Relaxed point defects in Mg7O6F2 (P-3m1)

Each is one defect in a periodic cell, named by the atoms that it adds and removes. Nearby atoms may have rearranged, and its site needn't be the most stable one. Unless it was free, the lattice is the bulk crystal's, which may come from another functional.

Br in place of one O atom (BrF18Mg63O53, charge -1), loosely relaxed in HSE06:
135
Lattice="8.9366 0 0 4.4683 7.7394 0 0 0 18.8763" pbc="T T T"
O 2.984 1.721 1.145
O 5.967 1.714 1.125
O 4.47 4.308 1.128
O 7.452 4.301 1.138
O 10.431 4.3 1.141
O 8.941 6.881 1.141
O 11.925 6.883 1.144
O 8.944 1.718 1.151
O 5.962 6.884 1.153
Mg 4.489 0.835 2.344
Mg 2.979 3.448 2.344
Mg 5.959 3.426 2.324
Mg 1.494 0.849 2.382
Mg 7.448 0.835 2.352
Mg 8.945 3.434 2.353
Mg 4.46 6.013 2.354
Mg 7.458 6.01 2.356
Mg 10.422 6.002 2.387
O 1.496 2.548 3.534
O 7.429 2.543 3.494
O 4.502 2.575 3.458
O 2.982 5.15 3.52
O 5.939 5.127 3.499
O 8.93 5.135 3.507
O 7.443 7.726 3.539
O 10.44 7.712 3.52
O 4.483 7.723 3.573
Mg 5.973 1.679 4.738
Mg 8.843 1.744 4.732
Mg 3.142 1.776 4.662
Mg 7.419 4.246 4.711
Mg 4.473 4.277 4.735
Mg 5.969 6.737 4.746
Mg 10.397 4.189 4.815
Mg 8.859 6.848 4.818
Mg 11.893 6.825 4.777
O 4.555 0.861 5.839
O 3.068 3.442 5.831
O 5.935 3.373 5.9
O 8.802 3.403 5.852
O 7.398 5.859 5.866
O 10.373 5.937 5.945
O 7.434 0.766 5.971
O 4.425 5.979 5.968
Br 1.656 0.936 6.354
Mg 4.347 2.453 7.121
Mg 7.418 2.508 7.114
Mg 2.882 4.964 7.131
Mg 5.929 5.049 7.082
Mg 8.86 5.035 7.061
Mg 10.294 7.677 7.107
Mg 13.17 7.522 7.379
F 5.889 1.639 8.08
F 4.414 4.188 8.071
F 7.401 4.22 8.095
F 10.319 4.16 8.133
F 8.904 6.727 8.159
F 11.685 6.677 8.156
F 8.654 1.551 8.319
F 5.802 6.583 8.258
F 3.109 1.654 8.517
Mg 7.386 7.484 8.949
Mg 10.173 2.512 9.167
F 1.699 0.129 10.325
F 8.689 3.78 10.533
F 4.44 0.834 10.706
F 7.389 0.904 10.699
F 5.96 3.51 10.712
F 3.122 3.639 10.713
F 4.459 6.083 10.733
F 7.588 6.104 10.661
F 10.446 6.1 10.742
Mg 9.024 0.17 11.515
Mg 4.49 2.642 11.639
Mg 7.501 2.656 11.59
Mg 5.982 5.238 11.628
Mg 5.978 0.059 11.696
Mg 8.978 5.244 11.705
Mg 11.947 5.273 11.694
Mg 2.987 0.083 11.81
Mg 10.469 2.679 11.78
O 3.021 1.792 12.922
O 5.958 1.779 12.858
O 8.921 1.807 12.933
O 4.495 4.373 12.895
O 7.461 4.385 12.872
O 10.44 4.375 12.896
O 5.985 6.947 12.879
O 8.952 6.945 12.907
O 11.923 6.952 12.89
Mg 7.461 0.919 14.05
Mg 5.974 3.499 14.043
Mg 4.486 6.091 14.045
Mg 1.48 0.916 14.087
Mg 4.496 0.927 14.093
Mg 3.017 3.511 14.09
Mg 8.927 3.503 14.085
Mg 7.455 6.065 14.087
Mg 10.446 6.079 14.085
O 2.99 0.045 15.273
O 5.97 0.048 15.269
O 8.948 0.043 15.273
O 4.489 2.629 15.277
O 7.446 2.632 15.274
O 10.439 2.631 15.27
O 5.971 5.209 15.269
O 8.948 5.208 15.276
O 11.928 5.212 15.273
Mg 2.988 1.756 16.458
Mg 5.971 1.758 16.458
Mg 8.943 1.755 16.455
Mg 4.484 4.34 16.455
Mg 7.451 4.335 16.462
Mg 10.437 4.332 16.46
Mg 5.966 6.913 16.458
Mg 8.945 6.915 16.463
Mg 11.931 6.918 16.456
O 1.497 0.884 17.645
O 4.475 0.884 17.642
O 7.459 0.884 17.643
O 2.987 3.464 17.643
O 5.966 3.465 17.645
O 8.944 3.462 17.646
O 4.478 6.047 17.645
O 7.454 6.045 17.649
O 10.435 6.044 17.643
Mg 0.011 0.015 18.846
Mg 2.983 0.016 18.848
Mg 5.967 0.008 18.84
Mg 1.497 2.588 18.846
Mg 4.473 2.591 18.839
Mg 7.456 2.589 18.842
Mg 5.962 5.175 18.843
Mg 8.945 5.172 18.845
Mg 11.921 5.175 18.842
